Relaxed structures: P4/nmm BaHfN2(001) on P-3m1 BaMg2Bi2(0001)

6 cells of BaHfN2(001) on 5 of BaMg2Bi2(0001), with [010] along [1-100]; the film is strained by +2.1% and −1.8% in the plane and +0.0% along its normal. The learned potential PET-MAD placed the film on the substrate, for up to three pairs of terminations. DFT then relaxed up to 6 Å on each side of the interface, with the rest of the substrate held and the rest of the film rigid, and the same atoms of each slab alone.

The interface (51 Ba, 30 Bi, 36 Hf, 30 Mg and 72 N atoms), relaxed in r2SCAN+rVV10:
219
Lattice="0 8.4186 0 -12.1512 -4.2093 0 0 0 60.48" pbc="T T F"
Mg -9.724 -2.804 6.518
Mg -7.294 1.406 6.518
Mg -2.433 1.406 6.518
Mg -4.864 5.615 6.518
Mg -0.003 5.615 6.518
Bi -7.291 -1.402 7.071
Bi -9.722 2.807 7.071
Bi -4.861 2.807 7.071
Bi -0.001 2.807 7.071
Bi -2.431 7.017 7.071
Ba -12.149 -4.205 9.371
Ba -9.718 0.004 9.371
Ba -4.858 0.004 9.371
Ba -7.288 4.213 9.371
Ba -2.428 4.213 9.371
Bi -9.721 -2.806 11.574
Bi -7.291 1.403 11.574
Bi -2.43 1.403 11.574
Bi -4.861 5.612 11.574
Bi 0 5.612 11.574
Mg -7.291 -1.403 12.506
Mg -9.721 2.806 12.506
Mg -4.861 2.806 12.506
Mg 0 2.806 12.506
Mg -2.43 7.016 12.506
Mg -9.721 -2.806 14.521
Mg -7.291 1.403 14.521
Mg -2.43 1.403 14.521
Mg -4.861 5.612 14.521
Mg 0 5.612 14.521
Bi -7.291 -1.403 15.452
Bi -9.721 2.806 15.452
Bi -4.861 2.806 15.452
Bi 0 2.806 15.452
Bi -2.43 7.016 15.452
Ba -9.721 0 17.637
Ba -4.861 0 17.637
Ba 0 0 17.637
Ba -7.291 4.209 17.637
Ba -2.43 4.209 17.637
Bi -9.721 -2.806 19.822
Bi -7.291 1.403 19.822
Bi -2.43 1.403 19.822
Bi -4.861 5.612 19.822
Bi 0 5.612 19.822
Mg -7.291 -1.403 20.754
Mg -9.721 2.806 20.754
Mg -4.861 2.806 20.754
Mg 0 2.806 20.754
Mg -2.43 7.016 20.754
Mg -9.721 -2.806 22.769
Mg -7.291 1.403 22.769
Mg -2.43 1.403 22.769
Mg -4.861 5.612 22.769
Mg 0 5.612 22.769
Bi -7.291 -1.403 23.701
Bi -9.721 2.806 23.701
Bi -4.861 2.806 23.701
Bi 0 2.806 23.701
Bi -2.43 7.016 23.701
Ba -12.107 4.213 25.801
Ba -2.462 4.203 25.782
Ba -9.715 0.039 25.93
Ba -4.833 0.054 25.943
Ba -7.265 4.179 25.979
Bi -7.278 1.409 27.984
Bi -9.641 -2.76 28.125
Bi -4.846 5.681 28.124
Bi -2.071 1.439 28.192
Bi -0.339 5.634 28.209
Mg -7.217 -1.109 29.249
Mg -11.465 -0.993 29.44
Mg -2.935 7.395 29.429
Mg -11.389 3.724 29.484
Mg -2.993 3.789 29.474
Ba -5.304 1.447 30.901
Ba -9.077 1.444 30.953
Ba -9.122 -2.985 31.45
N -11.316 -0.875 31.516
N -3.064 -0.886 31.514
N -7.197 -0.836 31.452
Ba -1.256 1.338 31.53
N -11.226 3.51 31.539
N -3.143 3.534 31.535
Ba -5.257 5.448 31.459
Ba -0.983 5.547 31.568
N -7.188 3.341 31.698
Hf -11.216 -0.806 33.487
Hf -7.187 -0.77 33.455
Hf -3.155 -0.804 33.486
Hf -11.213 3.431 33.523
Hf -3.159 3.432 33.518
Hf -7.183 3.369 33.613
N -11.249 1.308 34.126
N -3.119 1.309 34.117
N -7.184 5.542 34.144
N -11.233 -2.894 34.176
N -7.184 1.277 34.232
N -3.136 5.524 34.176
N -9.204 -0.8 34.273
N -5.165 -0.8 34.272
N -1.112 3.416 34.276
N -1.108 7.624 34.277
N -9.229 3.416 34.366
N -5.139 3.416 34.366
Hf -9.221 1.297 34.941
Hf -5.148 1.297 34.939
Hf -1.109 1.311 34.948
Hf -9.199 -2.891 34.953
Hf -5.169 5.529 34.954
Hf -1.109 5.52 34.95
N -9.209 -2.9 36.919
N -9.209 1.309 36.919
N -5.159 1.309 36.919
N -1.109 1.309 36.919
N -5.159 5.519 36.919
N -1.109 5.519 36.919
Ba -11.235 -0.796 37.139
Ba -7.184 -0.796 37.139
Ba -3.134 -0.796 37.139
Ba -11.235 3.414 37.139
Ba -7.184 3.414 37.139
Ba -3.134 3.414 37.139
Ba -9.21 -2.9 39.672
Ba -9.21 1.309 39.672
Ba -5.159 1.309 39.672
Ba -1.109 1.309 39.672
Ba -5.159 5.518 39.672
Ba -1.109 5.518 39.672
N -11.235 -0.796 39.891
N -7.184 -0.796 39.891
N -3.134 -0.796 39.891
N -11.235 3.414 39.891
N -7.184 3.414 39.891
N -3.134 3.414 39.891
Hf -11.234 -0.796 41.871
Hf -7.184 -0.795 41.871
Hf -3.134 -0.796 41.871
Hf -11.234 3.414 41.871
Hf -7.184 3.414 41.871
Hf -3.134 3.414 41.871
N -11.234 -2.9 42.507
N -11.234 1.309 42.507
N -7.184 1.309 42.507
N -3.133 1.309 42.507
N -7.184 5.519 42.507
N -3.133 5.519 42.507
N -9.209 -0.796 42.663
N -5.159 -0.796 42.663
N -9.209 3.414 42.663
N -5.159 3.414 42.663
N -1.108 3.414 42.663
N -1.108 7.623 42.663
Hf -9.209 -2.9 43.298
Hf -9.209 1.309 43.298
Hf -5.159 1.309 43.298
Hf -1.108 1.309 43.298
Hf -5.159 5.518 43.298
Hf -1.108 5.518 43.298
N -9.209 -2.9 45.278
N -9.209 1.309 45.278
N -5.159 1.309 45.278
N -1.109 1.309 45.278
N -5.159 5.519 45.278
N -1.109 5.519 45.278
Ba -11.235 -0.796 45.498
Ba -7.184 -0.796 45.498
Ba -3.134 -0.796 45.498
Ba -11.235 3.414 45.498
Ba -7.184 3.414 45.498
Ba -3.134 3.414 45.498
Ba -9.21 -2.9 48.03
Ba -9.21 1.309 48.03
Ba -5.159 1.309 48.03
Ba -1.109 1.309 48.03
Ba -5.159 5.518 48.03
Ba -1.109 5.518 48.03
N -11.235 -0.796 48.25
N -7.184 -0.796 48.25
N -3.134 -0.796 48.25
N -11.235 3.414 48.25
N -7.184 3.414 48.25
N -3.134 3.414 48.25
Hf -11.233 -0.796 50.227
Hf -7.182 -0.796 50.227
Hf -3.132 -0.796 50.227
Hf -11.233 3.413 50.227
Hf -7.182 3.413 50.227
Hf -3.132 3.413 50.227
N -11.233 -2.901 50.846
N -11.233 1.308 50.846
N -7.183 1.308 50.846
N -3.132 1.308 50.846
N -7.183 5.517 50.846
N -3.132 5.517 50.846
N -9.207 -0.798 51.025
N -5.157 -0.798 51.025
N -9.207 3.412 51.025
N -5.157 3.412 51.025
N -1.107 3.412 51.025
N -1.107 7.621 51.025
Hf -9.209 -2.903 51.654
Hf -9.209 1.307 51.654
Hf -5.159 1.307 51.654
Hf -1.108 1.306 51.654
Hf -5.159 5.516 51.654
Hf -1.108 5.516 51.654
N -9.215 -2.906 53.616
N -9.215 1.303 53.616
N -5.165 1.303 53.616
N -1.114 1.303 53.616
N -5.165 5.513 53.616
N -1.114 5.513 53.616
Ba -11.23 -0.801 53.957
Ba -7.179 -0.801 53.957
Ba -3.129 -0.801 53.957
Ba -11.23 3.409 53.957
Ba -7.179 3.409 53.957
Ba -3.129 3.409 53.957

The strained slab of P4/nmm BaHfN2(001) alone (36 Ba, 36 Hf and 72 N atoms), relaxed in r2SCAN+rVV10:
144
Lattice="0 8.4186 0 -12.1512 -4.2093 0 0 0 35.84" pbc="T T F"
Ba -9.193 -2.893 6.617
Ba -9.199 1.318 6.615
Ba -5.138 1.317 6.616
Ba -1.088 1.317 6.616
Ba -5.148 5.527 6.617
Ba -1.099 5.527 6.617
N -11.224 -0.787 6.899
N -7.172 -0.789 6.9
N -3.122 -0.787 6.899
N -11.223 3.423 6.899
N -7.174 3.424 6.9
N -3.123 3.422 6.899
Hf -11.222 -0.787 8.861
Hf -7.172 -0.787 8.861
Hf -3.121 -0.787 8.861
Hf -11.222 3.422 8.861
Hf -7.172 3.422 8.861
Hf -3.122 3.422 8.861
N -11.222 -2.891 9.494
N -11.222 1.318 9.494
N -7.172 1.318 9.496
N -3.121 1.318 9.494
N -7.171 5.527 9.495
N -3.121 5.527 9.494
N -9.197 -0.787 9.657
N -5.146 -0.787 9.657
N -9.197 3.423 9.657
N -5.146 3.423 9.657
N -1.096 3.423 9.657
N -1.096 7.632 9.657
Hf -9.197 -2.891 10.286
Hf -9.197 1.318 10.286
Hf -5.147 1.318 10.286
Hf -1.097 1.318 10.286
Hf -5.147 5.527 10.286
Hf -1.096 5.527 10.286
N -9.199 -2.891 12.259
N -9.199 1.318 12.259
N -5.148 1.318 12.259
N -1.098 1.318 12.259
N -5.148 5.527 12.259
N -1.098 5.527 12.259
Ba -11.224 -0.787 12.478
Ba -7.174 -0.787 12.478
Ba -3.123 -0.787 12.478
Ba -11.224 3.423 12.478
Ba -7.174 3.423 12.478
Ba -3.123 3.423 12.478
Ba -9.199 -2.892 15.011
Ba -9.199 1.318 15.011
Ba -5.149 1.318 15.011
Ba -1.098 1.318 15.011
Ba -5.149 5.527 15.011
Ba -1.098 5.527 15.011
N -11.224 -0.787 15.231
N -7.174 -0.787 15.231
N -3.123 -0.787 15.231
N -11.224 3.423 15.231
N -7.174 3.423 15.231
N -3.123 3.423 15.231
Hf -11.224 -0.787 17.21
Hf -7.173 -0.787 17.21
Hf -3.123 -0.787 17.21
Hf -11.224 3.423 17.21
Hf -7.173 3.423 17.21
Hf -3.123 3.423 17.21
N -11.224 -2.891 17.846
N -11.224 1.318 17.846
N -7.173 1.318 17.846
N -3.123 1.318 17.846
N -7.173 5.528 17.846
N -3.123 5.528 17.846
N -9.199 -0.787 18.002
N -5.148 -0.787 18.002
N -9.199 3.423 18.002
N -5.148 3.423 18.002
N -1.098 3.423 18.002
N -1.098 7.632 18.002
Hf -9.199 -2.891 18.637
Hf -9.199 1.318 18.637
Hf -5.148 1.318 18.637
Hf -1.098 1.318 18.637
Hf -5.148 5.527 18.637
Hf -1.098 5.527 18.637
N -9.199 -2.891 20.617
N -9.199 1.318 20.617
N -5.148 1.318 20.617
N -1.098 1.318 20.617
N -5.148 5.527 20.617
N -1.098 5.527 20.617
Ba -11.224 -0.787 20.837
Ba -7.174 -0.787 20.837
Ba -3.123 -0.787 20.837
Ba -11.224 3.423 20.837
Ba -7.174 3.423 20.837
Ba -3.123 3.423 20.837
Ba -9.199 -2.892 23.369
Ba -9.199 1.318 23.369
Ba -5.149 1.318 23.369
Ba -1.098 1.318 23.369
Ba -5.149 5.527 23.369
Ba -1.098 5.527 23.369
N -11.224 -0.787 23.589
N -7.174 -0.787 23.589
N -3.123 -0.787 23.589
N -11.224 3.423 23.589
N -7.174 3.423 23.589
N -3.123 3.423 23.589
Hf -11.222 -0.787 25.566
Hf -7.172 -0.787 25.566
Hf -3.121 -0.787 25.566
Hf -11.222 3.422 25.566
Hf -7.172 3.422 25.566
Hf -3.121 3.422 25.566
N -11.223 -2.892 26.186
N -11.223 1.317 26.186
N -7.172 1.317 26.186
N -3.122 1.317 26.186
N -7.172 5.526 26.186
N -3.122 5.526 26.186
N -9.197 -0.789 26.364
N -5.146 -0.789 26.364
N -9.197 3.421 26.364
N -5.146 3.421 26.364
N -1.096 3.421 26.364
N -1.096 7.63 26.364
Hf -9.198 -2.894 26.993
Hf -9.198 1.315 26.993
Hf -5.148 1.315 26.993
Hf -1.098 1.315 26.993
Hf -5.148 5.525 26.993
Hf -1.098 5.525 26.993
N -9.205 -2.897 28.955
N -9.205 1.312 28.955
N -5.154 1.312 28.955
N -1.104 1.312 28.955
N -5.154 5.521 28.955
N -1.104 5.521 28.955
Ba -11.219 -0.792 29.296
Ba -7.169 -0.792 29.296
Ba -3.118 -0.792 29.296
Ba -11.219 3.418 29.296
Ba -7.169 3.418 29.296
Ba -3.118 3.418 29.296
